Relaxed structures from a DFT study of an adatom of F on free-standing monolayer 2H-MoTe2

They can include metastable forms and reference structures, such as a clean host or a free molecule. Learned potentials proposed many of the starting structures, and made any amorphous part.

A slab (FMo36Te72, charge +1), relaxed in HSE06:
109
Lattice="21.0747 0 0 -10.5374 18.2512 0 0 0 20" pbc="T T F"
Te 0.021 2.062 7.439
Te 17.541 2.061 7.44
Te 7.006 14.16 7.439
Te 10.556 14.16 7.44
Te -8.741 17.239 7.44
Te 5.23 17.239 7.44
Te 3.513 2.029 7.525
Te 7.029 2.032 7.482
Te 10.533 2.032 7.482
Te 14.049 2.028 7.526
Te -1.757 5.057 7.529
Te 1.765 5.088 7.474
Te 5.273 5.072 7.482
Te 8.781 5.07 7.505
Te 12.288 5.072 7.483
Te 15.796 5.087 7.475
Te -3.513 8.114 7.483
Te -0.002 8.114 7.482
Te 3.512 8.112 7.505
Te 7.025 8.106 7.482
Te 10.536 8.106 7.483
Te 14.049 8.111 7.507
Te 5.258 11.136 7.474
Te 12.303 11.136 7.475
Te -5.268 11.152 7.483
Te -1.758 11.153 7.507
Te 1.753 11.153 7.481
Te 8.78 11.152 7.526
Te -7.037 14.202 7.529
Te -3.512 14.194 7.482
Te -0.003 14.194 7.482
Te 3.523 14.202 7.528
Te -5.249 17.237 7.474
Te -1.757 17.237 7.506
Te 1.736 17.237 7.474
Te 8.782 17.237 7.624
Mo 7.012 0.012 9.28
Mo 10.549 0.012 9.279
Mo 0.18 0.105 9.271
Mo 17.385 0.103 9.271
Mo 8.781 3.027 9.281
Mo 19.319 2.961 9.274
Mo 1.716 3.079 9.276
Mo 5.293 3.057 9.279
Mo 12.269 3.056 9.28
Mo 15.846 3.078 9.277
Mo 0.032 6.096 9.278
Mo 3.516 6.068 9.279
Mo 7.011 6.091 9.281
Mo 10.549 6.091 9.282
Mo 14.045 6.067 9.28
Mo 17.529 6.096 9.278
Mo -5.254 9.135 9.281
Mo -1.757 9.107 9.28
Mo 1.739 9.135 9.279
Mo 5.284 9.13 9.279
Mo 8.78 9.097 9.28
Mo 12.276 9.13 9.28
Mo 3.517 12.133 9.277
Mo 14.043 12.133 9.279
Mo -3.53 12.177 9.28
Mo 0.015 12.177 9.279
Mo 6.972 12.184 9.277
Mo 10.588 12.184 9.277
Mo 8.781 15.002 9.27
Mo -5.243 15.232 9.278
Mo -1.757 15.191 9.28
Mo 1.729 15.231 9.278
Mo 5.339 15.25 9.273
Mo 12.223 15.251 9.274
Mo -7.013 18.198 9.277
Mo 3.501 18.198 9.277
Te 8.784 17.237 10.635
Te 3.513 2.029 11.03
Te 14.049 2.028 11.031
Te -1.756 5.054 11.025
Te 8.78 11.153 11.031
Te -7.039 14.203 11.025
Te 3.526 14.203 11.024
Te 7.027 2.031 11.078
Te 10.534 2.031 11.078
Te 0.02 2.067 11.107
Te 17.542 2.067 11.106
Te 1.764 5.087 11.082
Te 5.272 5.071 11.078
Te 8.78 5.07 11.057
Te 12.289 5.071 11.079
Te 15.797 5.086 11.083
Te -3.512 8.112 11.077
Te -0.001 8.113 11.076
Te 3.512 8.112 11.053
Te 7.025 8.108 11.078
Te 10.535 8.108 11.079
Te 14.049 8.111 11.054
Te 5.258 11.138 11.082
Te 12.303 11.138 11.083
Te -5.269 11.154 11.077
Te -1.757 11.154 11.053
Te 1.754 11.154 11.076
Te -3.513 14.195 11.077
Te -0.001 14.194 11.076
Te 7.002 14.159 11.106
Te 10.56 14.159 11.106
Te -8.737 17.236 11.106
Te -5.25 17.237 11.083
Te -1.757 17.238 11.053
Te 1.737 17.236 11.083
Te 5.226 17.235 11.106
F 8.788 17.237 12.561

A slab (FMo36Te72, net moment 1 μB), relaxed in HSE06:
109
Lattice="21.0747 0 0 -10.5374 18.2512 0 0 0 20" pbc="T T F"
Te -0.005 2.025 7.426
Te 3.533 2.015 7.353
Te 7.037 2.021 7.372
Te 10.542 2.024 7.382
Te 14.053 2.024 7.389
Te 17.581 2.029 7.428
Te -1.761 5.046 7.423
Te 1.756 5.094 7.353
Te 5.271 5.071 7.373
Te 8.788 5.07 7.375
Te 12.301 5.071 7.388
Te 15.812 5.073 7.398
Te -3.513 8.103 7.407
Te -0.008 8.104 7.401
Te 3.513 8.125 7.372
Te 7.028 8.118 7.375
Te 10.543 8.115 7.385
Te 14.053 8.114 7.395
Te -5.27 11.153 7.403
Te -1.761 11.15 7.398
Te 1.751 11.155 7.389
Te 5.268 11.16 7.382
Te 8.786 11.16 7.388
Te 12.297 11.156 7.395
Te -7.033 14.2 7.408
Te -3.518 14.193 7.398
Te -0.004 14.193 7.394
Te 3.511 14.199 7.39
Te 7.023 14.201 7.39
Te 10.543 14.199 7.399
Te -8.805 17.245 7.424
Te -5.279 17.234 7.402
Te -1.758 17.232 7.389
Te 1.758 17.235 7.39
Te 5.276 17.241 7.4
Te 8.791 17.253 7.429
Mo 1.799 3.067 9.113
Mo -0.004 0.021 9.246
Mo 3.496 0.002 9.189
Mo 7.025 0.005 9.173
Mo 10.536 -0.001 9.173
Mo -1.741 3.028 9.245
Mo 5.279 3.034 9.154
Mo 8.783 3.042 9.164
Mo 12.294 3.04 9.172
Mo 15.794 3.048 9.183
Mo -0.006 6.069 9.188
Mo 3.511 6.097 9.154
Mo 7.03 6.087 9.157
Mo 10.538 6.084 9.168
Mo 14.052 6.087 9.181
Mo 17.564 6.076 9.2
Mo -1.758 9.126 9.188
Mo 1.761 9.124 9.173
Mo 5.269 9.127 9.164
Mo 8.782 9.126 9.168
Mo 12.294 9.126 9.179
Mo 15.804 9.123 9.188
Mo -3.513 12.167 9.188
Mo -0.003 12.165 9.181
Mo 3.511 12.167 9.173
Mo 7.023 12.169 9.172
Mo 10.541 12.168 9.182
Mo 14.047 12.167 9.189
Mo -5.27 15.208 9.189
Mo -1.76 15.208 9.181
Mo 1.754 15.208 9.178
Mo 5.266 15.209 9.181
Mo 8.78 15.196 9.183
Mo 12.287 15.216 9.201
Mo 3.511 18.249 9.181
Mo 7.019 18.248 9.205
Te 3.514 2.047 10.947
Te 1.773 5.062 10.947
Te 5.27 5.07 10.935
Te 7.027 2.035 10.955
Te 10.534 2.029 10.957
Te 14.04 2.026 10.968
Te 17.519 2.03 10.989
Te -1.749 5.084 11.002
Te 8.778 5.071 10.951
Te 12.289 5.068 10.959
Te 15.796 5.068 10.979
Te -3.514 8.114 10.978
Te 0.009 8.11 10.966
Te 3.519 8.11 10.955
Te 7.024 8.109 10.951
Te 10.533 8.109 10.959
Te 14.045 8.111 10.972
Te 8.777 11.15 10.959
Te 12.29 11.149 10.972
Te -5.27 11.153 10.975
Te -1.755 11.154 10.974
Te 1.758 11.15 10.962
Te 5.268 11.15 10.957
Te -7.024 14.193 10.979
Te -3.511 14.197 10.975
Te -0.001 14.195 10.967
Te 3.509 14.191 10.965
Te 7.018 14.187 10.968
Te 10.531 14.187 10.98
Te -8.766 17.237 11.002
Te -5.266 17.246 10.967
Te -1.758 17.241 10.962
Te 1.751 17.236 10.965
Te 5.256 17.23 10.979
Te 8.76 17.199 10.989
Te -0.043 2.004 11.079
F 19.888 1.345 12.647

A slab (FMo36Te72, net moment 1 μB), relaxed in HSE06:
109
Lattice="21.0747 0 0 -10.5374 18.2512 0 0 0 20" pbc="T T F"
Te 0 2.021 7.436
Te 3.507 2.039 7.426
Te 7.021 2.025 7.442
Te 10.538 2.027 7.437
Te 14.054 2.026 7.443
Te 17.568 2.039 7.425
Te 5.268 5.075 7.436
Te 8.78 5.071 7.436
Te 12.295 5.071 7.437
Te 15.808 5.075 7.437
Te -3.51 8.113 7.448
Te 0 8.114 7.447
Te 3.51 8.113 7.448
Te 7.02 8.11 7.436
Te 10.537 8.117 7.442
Te 14.056 8.11 7.436
Te -1.754 11.152 7.447
Te 1.754 11.152 7.447
Te 8.769 11.153 7.424
Te 12.306 11.153 7.426
Te -7.03 14.199 7.436
Te 0 14.193 7.448
Te 7.031 14.199 7.435
Te -5.26 17.227 7.423
Te -1.752 17.234 7.436
Te 1.752 17.234 7.436
Te 5.262 17.227 7.427
Te -1.753 5.065 7.454
Te 1.753 5.066 7.452
Te -5.27 11.158 7.453
Te 5.271 11.159 7.454
Te -3.518 14.195 7.455
Te 3.517 14.195 7.453
Te 10.538 14.206 7.462
Te -8.789 17.232 7.461
Te 8.791 17.232 7.463
Mo 3.531 0.006 9.198
Mo 10.537 0 9.227
Mo 17.547 0.011 9.201
Mo -1.744 3.022 9.233
Mo 1.742 3.025 9.233
Mo 5.259 3.05 9.221
Mo 8.783 3.042 9.223
Mo 12.293 3.043 9.223
Mo 15.817 3.049 9.222
Mo 0.001 6.091 9.237
Mo 3.516 6.081 9.232
Mo 7.025 6.084 9.226
Mo 10.537 6.083 9.223
Mo 14.05 6.084 9.227
Mo 17.558 6.083 9.232
Mo -1.754 9.127 9.237
Mo 1.754 9.127 9.237
Mo 5.272 9.123 9.231
Mo 8.769 9.132 9.221
Mo 12.306 9.131 9.222
Mo 15.802 9.123 9.232
Mo 10.536 12.148 9.199
Mo -7.033 12.188 9.233
Mo -3.506 12.163 9.237
Mo 0 12.165 9.237
Mo 3.505 12.165 9.236
Mo 7.036 12.189 9.232
Mo -5.292 15.21 9.233
Mo -1.754 15.214 9.232
Mo 1.756 15.214 9.232
Mo 5.29 15.206 9.233
Mo -3.512 18.238 9.221
Mo 3.511 18.238 9.222
Mo 0.003 0.014 9.255
Mo -8.768 15.203 9.255
Mo 8.769 15.2 9.255
Te 0 2.028 11.048
Te 3.511 2.013 11.01
Te 7.02 2.025 11.001
Te 10.538 2.03 11.012
Te 14.055 2.025 11.002
Te 17.564 2.015 11.013
Te -1.757 5.062 11.015
Te 1.758 5.063 11.016
Te 5.271 5.067 11.018
Te 8.782 5.069 11.012
Te 12.292 5.069 11.012
Te 15.804 5.067 11.018
Te -3.515 8.111 11.02
Te 0 8.113 11.028
Te 3.515 8.11 11.019
Te 7.028 8.111 11.018
Te 10.537 8.118 11.002
Te 14.046 8.111 11.018
Te -5.275 11.156 11.016
Te -1.755 11.153 11.029
Te 1.755 11.153 11.028
Te 5.276 11.156 11.014
Te 8.792 11.162 11.012
Te 12.282 11.162 11.011
Te -7.023 14.196 11.048
Te -3.518 14.201 11.014
Te 0 14.198 11.02
Te 3.517 14.2 11.016
Te 7.024 14.195 11.048
Te 10.538 14.189 11.041
Te -8.775 17.24 11.042
Te -5.281 17.243 11.013
Te -1.757 17.241 11.018
Te 1.757 17.241 11.018
Te 5.281 17.243 11.011
Te 8.775 17.241 11.038
F 10.55 16.215 12.577

A slab (FMo36Te72, charge -1), relaxed in r2SCAN+rVV10:
109
Lattice="21.2375 0 0 -10.6187 18.3922 0 0 0 20" pbc="T T F"
Te 0.001 2.033 7.422
Te 7.078 2.04 7.413
Te 10.62 2.042 7.414
Te 14.163 2.043 7.411
Te 3.534 2.05 7.403
Te 17.706 2.053 7.4
Te -1.767 5.109 7.42
Te 1.765 5.108 7.418
Te 5.306 5.11 7.413
Te 8.847 5.11 7.414
Te 12.391 5.112 7.415
Te 15.93 5.114 7.415
Te -3.539 8.176 7.422
Te -0.003 8.174 7.42
Te 3.535 8.174 7.417
Te 7.074 8.176 7.412
Te 10.619 8.179 7.412
Te 14.161 8.178 7.418
Te -5.308 11.243 7.423
Te -1.771 11.238 7.422
Te 1.766 11.237 7.418
Te 5.306 11.242 7.413
Te 8.84 11.242 7.402
Te 12.4 11.243 7.407
Te -7.085 14.309 7.428
Te -3.542 14.3 7.423
Te -0.001 14.301 7.418
Te 3.541 14.301 7.413
Te 7.09 14.31 7.419
Te 10.623 14.316 7.415
Te -8.854 17.363 7.421
Te -5.303 17.359 7.405
Te -1.767 17.365 7.414
Te 1.769 17.366 7.41
Te 5.307 17.361 7.396
Te 8.861 17.365 7.416
Mo 3.547 0.001 9.183
Mo 17.695 0.001 9.176
Mo -1.766 3.065 9.209
Mo 1.768 3.065 9.209
Mo 5.306 3.066 9.202
Mo 8.85 3.065 9.206
Mo 12.391 3.066 9.205
Mo 15.935 3.066 9.201
Mo -3.538 6.131 9.212
Mo 0 6.133 9.214
Mo 3.537 6.13 9.209
Mo 7.076 6.132 9.207
Mo 10.618 6.133 9.207
Mo 14.16 6.133 9.21
Mo -5.308 9.198 9.215
Mo -1.769 9.196 9.216
Mo 1.767 9.196 9.212
Mo 5.305 9.198 9.207
Mo 8.845 9.2 9.201
Mo 12.388 9.201 9.205
Mo -7.075 12.262 9.215
Mo -3.537 12.258 9.218
Mo 0 12.259 9.214
Mo 3.536 12.259 9.208
Mo 7.074 12.263 9.205
Mo 10.618 12.263 9.181
Mo -5.308 15.325 9.215
Mo -1.768 15.324 9.212
Mo 1.77 15.325 9.207
Mo 5.311 15.325 9.203
Mo 8.866 15.332 9.223
Mo 12.376 15.33 9.229
Mo -3.538 18.386 9.204
Mo 0.002 18.389 9.207
Mo 3.542 18.386 9.198
Mo 10.62 18.379 9.225
Te 0.001 2.034 11.009
Te 3.536 2.029 10.994
Te 7.075 2.04 10.995
Te 10.621 2.043 10.999
Te 14.166 2.038 10.992
Te 17.704 2.026 10.991
Te -1.769 5.103 11.005
Te 1.769 5.105 11.005
Te 5.307 5.104 11
Te 8.848 5.11 10.999
Te 12.388 5.109 11.001
Te 15.93 5.103 11.002
Te -3.54 8.172 11.009
Te 0.001 8.173 11.01
Te 3.54 8.173 11.003
Te 7.08 8.18 10.998
Te 10.615 8.182 10.996
Te 14.153 8.179 11.004
Te -5.311 11.241 11.012
Te -1.768 11.239 11.012
Te 1.771 11.239 11.007
Te 5.31 11.243 11.002
Te 8.857 11.254 10.99
Te 12.375 11.254 10.995
Te -7.085 14.309 11.013
Te -3.54 14.306 11.009
Te 0.003 14.306 11.005
Te 3.545 14.306 10.999
Te 7.085 14.309 11.003
Te 10.618 14.304 11.033
Te -8.846 17.371 11.029
Te -5.322 17.374 10.997
Te -1.771 17.371 11.002
Te 1.777 17.37 10.998
Te 5.327 17.372 10.988
Te 8.847 17.371 11.026
F 10.612 16.343 12.604

A slab (FMo36Te72, charge -1), relaxed in HSE06:
109
Lattice="21.0747 0 0 -10.5374 18.2512 0 0 0 20" pbc="T T F"
Te 0 2.016 7.422
Te 3.504 2.035 7.399
Te 7.021 2.026 7.404
Te 10.538 2.025 7.404
Te 14.055 2.025 7.405
Te 17.572 2.034 7.4
Te -1.751 5.069 7.414
Te 1.752 5.069 7.414
Te 5.265 5.073 7.406
Te 8.779 5.072 7.405
Te 12.297 5.071 7.404
Te 15.812 5.072 7.406
Te -3.508 8.113 7.412
Te 0.001 8.113 7.415
Te 3.51 8.114 7.413
Te 7.021 8.115 7.407
Te 10.538 8.117 7.404
Te 14.055 8.115 7.406
Te -5.267 11.158 7.412
Te -1.755 11.153 7.415
Te 1.757 11.153 7.416
Te 5.268 11.158 7.414
Te 8.772 11.158 7.4
Te 12.303 11.158 7.399
Te -7.035 14.201 7.421
Te -3.515 14.192 7.413
Te 0.001 14.192 7.412
Te 3.517 14.192 7.415
Te 7.035 14.201 7.423
Te 10.537 14.209 7.418
Te -8.793 17.231 7.419
Te -5.267 17.227 7.397
Te -1.755 17.232 7.406
Te 1.757 17.232 7.407
Te 5.268 17.227 7.399
Te 8.793 17.23 7.421
Mo 3.515 0 9.171
Mo 17.56 0.001 9.173
Mo -1.753 3.043 9.2
Mo 1.753 3.043 9.199
Mo 5.264 3.043 9.187
Mo 8.781 3.041 9.188
Mo 12.295 3.041 9.188
Mo 15.812 3.043 9.188
Mo -3.51 6.085 9.197
Mo 0.001 6.087 9.202
Mo 3.511 6.085 9.197
Mo 7.023 6.085 9.192
Mo 10.538 6.085 9.188
Mo 14.053 6.085 9.191
Mo -5.266 9.128 9.196
Mo -1.754 9.126 9.201
Mo 1.755 9.127 9.202
Mo 5.267 9.128 9.198
Mo 8.78 9.129 9.188
Mo 12.296 9.129 9.187
Mo -7.021 12.169 9.198
Mo -3.51 12.166 9.2
Mo 0.001 12.167 9.202
Mo 3.511 12.166 9.202
Mo 7.022 12.169 9.2
Mo 10.538 12.167 9.172
Mo -5.269 15.208 9.198
Mo -1.756 15.207 9.196
Mo 1.757 15.207 9.197
Mo 5.27 15.208 9.2
Mo 8.794 15.215 9.221
Mo 12.281 15.216 9.22
Mo -3.514 18.246 9.187
Mo 0.001 18.249 9.192
Mo 3.515 18.246 9.189
Mo 10.538 18.239 9.221
Te 0.001 2.024 10.993
Te 3.509 2.013 10.974
Te 7.02 2.025 10.971
Te 10.538 2.028 10.975
Te 14.055 2.026 10.972
Te 17.567 2.013 10.976
Te -1.756 5.068 10.985
Te 1.757 5.067 10.986
Te 5.268 5.065 10.979
Te 8.782 5.07 10.974
Te 12.294 5.07 10.974
Te 15.808 5.066 10.978
Te -3.513 8.111 10.984
Te 0 8.112 10.989
Te 3.514 8.111 10.985
Te 7.029 8.115 10.978
Te 10.538 8.117 10.972
Te 14.047 8.115 10.977
Te -5.27 11.155 10.985
Te -1.756 11.154 10.988
Te 1.756 11.154 10.989
Te 5.271 11.154 10.987
Te 8.793 11.164 10.975
Te 12.284 11.164 10.974
Te -7.028 14.198 10.991
Te -3.515 14.197 10.984
Te 0 14.197 10.985
Te 3.515 14.197 10.986
Te 7.03 14.198 10.993
Te 10.538 14.192 11.018
Te -8.778 17.238 11.017
Te -5.283 17.241 10.974
Te -1.76 17.239 10.978
Te 1.76 17.239 10.979
Te 5.284 17.242 10.977
Te 8.779 17.239 11.017
F 10.542 16.23 12.603

A slab (FMo36Te72, charge -2, net moment 1 μB), relaxed in r2SCAN+rVV10:
109
Lattice="21.2375 0 0 -10.6187 18.3922 0 0 0 20" pbc="T T F"
Te 0.011 2.035 7.392
Te 3.528 2.035 7.391
Te 7.079 2.032 7.377
Te 10.618 2.037 7.387
Te 14.159 2.037 7.386
Te 17.697 2.033 7.373
Te -1.762 5.112 7.375
Te 1.769 5.094 7.396
Te 5.3 5.112 7.377
Te 8.844 5.105 7.383
Te 12.387 5.104 7.384
Te 15.933 5.104 7.385
Te -3.537 8.175 7.384
Te 0.004 8.17 7.392
Te 3.535 8.171 7.39
Te 7.074 8.174 7.386
Te 10.616 8.174 7.385
Te 14.16 8.174 7.385
Te -5.306 11.24 7.385
Te -1.768 11.24 7.392
Te 1.769 11.239 7.393
Te 5.306 11.239 7.392
Te 8.845 11.241 7.386
Te 12.389 11.244 7.384
Te -7.071 14.309 7.376
Te -3.54 14.309 7.392
Te 0 14.303 7.395
Te 3.539 14.304 7.395
Te 7.078 14.308 7.389
Te 10.61 14.308 7.374
Te -8.849 17.381 7.391
Te -5.321 17.375 7.398
Te -1.774 17.366 7.391
Te 1.769 17.366 7.392
Te 5.313 17.366 7.391
Te 8.86 17.375 7.399
Mo 0.017 0.006 9.199
Mo 3.523 0.007 9.2
Mo 17.699 0.001 9.18
Mo 1.77 3.047 9.198
Mo 5.306 3.061 9.153
Mo 8.844 3.06 9.171
Mo 12.388 3.061 9.176
Mo 15.934 3.056 9.171
Mo 19.467 3.062 9.153
Mo -3.531 6.13 9.17
Mo 0.002 6.126 9.179
Mo 3.534 6.129 9.18
Mo 7.073 6.128 9.171
Mo 10.616 6.128 9.173
Mo 14.158 6.128 9.173
Mo -5.306 9.196 9.176
Mo -1.77 9.193 9.179
Mo 1.771 9.196 9.183
Mo 5.306 9.194 9.179
Mo 8.846 9.196 9.175
Mo 12.387 9.196 9.173
Mo -7.076 12.266 9.171
Mo -3.541 12.262 9.18
Mo 0.001 12.26 9.185
Mo 3.537 12.26 9.185
Mo 7.078 12.264 9.179
Mo 10.616 12.267 9.171
Mo -8.851 15.327 9.153
Mo -5.31 15.328 9.181
Mo -1.769 15.326 9.184
Mo 1.769 15.324 9.185
Mo 5.31 15.325 9.183
Mo 8.849 15.324 9.18
Mo -3.542 18.388 9.181
Mo -0.002 18.388 9.18
Mo 3.541 18.388 9.18
Te -0.001 2.042 11
Te 3.538 2.042 11.003
Te 7.061 2.045 10.962
Te 10.613 2.043 10.966
Te 14.164 2.043 10.966
Te 17.714 2.045 10.964
Te -1.765 5.091 10.961
Te 1.769 5.098 10.978
Te 5.303 5.091 10.96
Te 8.843 5.104 10.96
Te 12.388 5.107 10.964
Te 15.934 5.104 10.958
Te -3.539 8.168 10.967
Te 0 8.167 10.97
Te 3.539 8.168 10.973
Te 7.077 8.167 10.966
Te 10.618 8.173 10.963
Te 14.158 8.173 10.963
Te -5.314 11.241 10.967
Te -1.773 11.237 10.971
Te 1.769 11.237 10.976
Te 5.311 11.237 10.971
Te 8.853 11.242 10.965
Te 12.388 11.245 10.959
Te -7.092 14.317 10.962
Te -3.544 14.306 10.973
Te -0.001 14.304 10.976
Te 3.541 14.304 10.975
Te 7.083 14.306 10.973
Te 10.63 14.316 10.963
Te -8.85 17.369 11.005
Te -5.318 17.373 10.978
Te -1.774 17.371 10.974
Te 1.77 17.371 10.972
Te 5.314 17.371 10.972
Te 8.857 17.373 10.975
F 1.769 1.01 12.627

A slab (FMo36Te72, charge +1, net moment 2 μB), relaxed in HSE06:
109
Lattice="21.0747 0 0 -10.5374 18.2512 0 0 0 20" pbc="T T F"
Te -0.003 2.026 7.439
Te 3.535 2.013 7.363
Te 7.036 2.022 7.385
Te 10.543 2.025 7.394
Te 14.054 2.022 7.4
Te 17.58 2.03 7.44
Te -1.761 5.045 7.437
Te 1.755 5.096 7.362
Te 5.273 5.072 7.386
Te 8.788 5.069 7.387
Te 12.3 5.072 7.399
Te 15.814 5.075 7.408
Te -3.513 8.104 7.419
Te -0.006 8.105 7.414
Te 3.513 8.124 7.385
Te 7.027 8.119 7.387
Te 10.544 8.116 7.395
Te 14.054 8.113 7.406
Te -1.761 11.149 7.41
Te -5.268 11.154 7.413
Te 1.749 11.155 7.4
Te 5.269 11.16 7.394
Te 8.786 11.158 7.399
Te 12.296 11.157 7.406
Te -7.032 14.199 7.419
Te -3.519 14.194 7.41
Te -0.003 14.194 7.405
Te 3.511 14.197 7.402
Te 7.022 14.202 7.4
Te 10.546 14.2 7.408
Te -8.805 17.246 7.437
Te -5.277 17.235 7.414
Te -1.758 17.231 7.4
Te 1.757 17.236 7.402
Te 5.277 17.243 7.41
Te 8.792 17.252 7.441
Mo 1.805 3.07 9.122
Mo 3.497 0.001 9.204
Mo 7.029 0.006 9.188
Mo 10.533 0 9.187
Mo 5.276 3.035 9.168
Mo 8.783 3.04 9.179
Mo 12.297 3.041 9.185
Mo 15.79 3.052 9.195
Mo -3.509 6.077 9.214
Mo -0.007 6.07 9.204
Mo 3.51 6.093 9.168
Mo 7.033 6.089 9.172
Mo 10.536 6.087 9.182
Mo 14.053 6.083 9.194
Mo -1.758 9.123 9.203
Mo 1.764 9.126 9.187
Mo 5.268 9.129 9.178
Mo 8.783 9.123 9.182
Mo 12.296 9.127 9.192
Mo 15.802 9.126 9.202
Mo -3.51 12.169 9.201
Mo -0.005 12.166 9.195
Mo 3.51 12.164 9.187
Mo 7.026 12.171 9.185
Mo 10.539 12.171 9.194
Mo 14.049 12.164 9.202
Mo -8.785 15.215 9.214
Mo -5.272 15.209 9.203
Mo -1.76 15.206 9.195
Mo 1.756 15.21 9.191
Mo 5.264 15.212 9.194
Mo 8.782 15.19 9.195
Mo 3.512 18.246 9.194
Mo 7.02 18.249 9.218
Mo -0.006 0.022 9.26
Mo -1.74 3.025 9.26
Te 3.513 2.046 10.964
Te 7.026 2.036 10.971
Te 10.536 2.03 10.972
Te 14.04 2.025 10.983
Te 17.515 2.031 11.004
Te -1.749 5.083 11.018
Te 1.772 5.061 10.964
Te 5.271 5.071 10.951
Te 8.779 5.07 10.967
Te 12.288 5.07 10.974
Te 15.797 5.07 10.996
Te -3.515 8.115 10.994
Te 0.01 8.111 10.983
Te 3.52 8.109 10.971
Te 7.024 8.11 10.967
Te 10.535 8.111 10.975
Te 14.045 8.11 10.986
Te 8.778 11.149 10.974
Te -5.268 11.154 10.991
Te -1.754 11.153 10.991
Te 1.757 11.152 10.979
Te 5.27 11.152 10.972
Te 12.29 11.151 10.986
Te -7.023 14.191 10.994
Te -3.512 14.197 10.991
Te 0 14.196 10.982
Te 3.509 14.19 10.98
Te 7.017 14.189 10.983
Te 10.533 14.188 10.996
Te -8.766 17.237 11.018
Te -5.264 17.246 10.983
Te -1.758 17.239 10.979
Te 1.75 17.237 10.98
Te 5.257 17.231 10.996
Te 8.76 17.195 11.004
Te -0.044 2.002 11.098
F 19.879 1.337 12.638

A slab (FMo36Te72, net moment 1 μB), relaxed in HSE06:
109
Lattice="21.0747 0 0 -10.5374 18.2512 0 0 0 20" pbc="T T F"
Te 0.028 2.111 7.433
Te 6.968 14.132 7.434
Te 3.502 2.044 7.545
Te 7.025 2.031 7.505
Te 10.539 2.03 7.501
Te 17.56 2.053 7.469
Te 1.767 5.111 7.49
Te 5.272 5.075 7.5
Te 8.783 5.07 7.521
Te 12.293 5.069 7.501
Te 15.802 5.083 7.494
Te -3.512 8.116 7.498
Te -0.005 8.123 7.497
Te 3.505 8.117 7.518
Te 7.023 8.107 7.5
Te 10.536 8.112 7.505
Te 14.052 8.108 7.522
Te -5.264 11.148 7.506
Te 5.239 11.125 7.49
Te 12.3 11.143 7.506
Te -1.756 11.155 7.52
Te 1.745 11.154 7.497
Te 8.763 11.156 7.545
Te -6.994 14.178 7.506
Te -3.505 14.195 7.506
Te -0.003 14.194 7.498
Te 10.569 14.169 7.509
Te -8.742 17.224 7.509
Te -5.256 17.238 7.506
Te -1.752 17.239 7.522
Te 1.744 17.236 7.494
Te 5.247 17.228 7.469
Te 14.063 2.021 7.551
Te -1.756 5.067 7.553
Te 3.516 14.198 7.553
Te 8.824 17.214 7.675
Mo 7.024 0.008 9.298
Mo 10.555 0.011 9.297
Mo 17.403 0.093 9.293
Mo 0.186 0.228 9.306
Mo 8.784 3.029 9.296
Mo 19.33 2.976 9.298
Mo 1.714 3.118 9.299
Mo 5.286 3.064 9.297
Mo 12.276 3.053 9.297
Mo 15.86 3.077 9.298
Mo 0.034 6.114 9.297
Mo 3.518 6.083 9.296
Mo 7.014 6.091 9.295
Mo 10.551 6.089 9.296
Mo 14.05 6.065 9.297
Mo 17.528 6.105 9.297
Mo -5.252 9.127 9.297
Mo -1.758 9.113 9.296
Mo 1.734 9.14 9.296
Mo 5.273 9.123 9.296
Mo 8.772 9.101 9.297
Mo 12.287 9.124 9.298
Mo 3.504 12.124 9.297
Mo -7.014 12.151 9.3
Mo -3.518 12.172 9.297
Mo 0.011 12.177 9.296
Mo 6.939 12.168 9.299
Mo 10.566 12.158 9.303
Mo 8.679 14.936 9.306
Mo -8.727 15.178 9.303
Mo -5.249 15.21 9.3
Mo -1.748 15.196 9.297
Mo 1.721 15.23 9.297
Mo 5.332 15.234 9.298
Mo -7.001 18.233 9.302
Mo 3.51 18.189 9.298
Te 8.833 17.209 10.63
Te 14.06 2.023 11.046
Te -1.757 5.07 11.042
Te 3.513 14.198 11.042
Te 3.505 2.049 11.054
Te 7.026 2.032 11.089
Te 10.538 2.031 11.092
Te 17.56 2.055 11.123
Te 1.769 5.115 11.105
Te 5.273 5.077 11.092
Te 8.783 5.07 11.071
Te 12.293 5.069 11.092
Te 15.802 5.084 11.101
Te -3.511 8.117 11.096
Te -0.005 8.123 11.095
Te 3.505 8.117 11.073
Te 7.021 8.106 11.092
Te 10.536 8.11 11.089
Te 14.052 8.107 11.073
Te -5.262 11.147 11.09
Te 5.236 11.122 11.105
Te 12.303 11.139 11.094
Te -1.755 11.154 11.073
Te 1.745 11.153 11.095
Te 8.76 11.151 11.054
Te -6.99 14.176 11.097
Te -3.503 14.194 11.09
Te -0.003 14.193 11.096
Te 10.577 14.16 11.101
Te -8.73 17.222 11.1
Te -5.251 17.238 11.094
Te -1.751 17.239 11.073
Te 1.743 17.235 11.101
Te 5.245 17.227 11.124
Te 0.03 2.126 11.167
Te 6.956 14.122 11.167
F 8.773 17.244 12.567
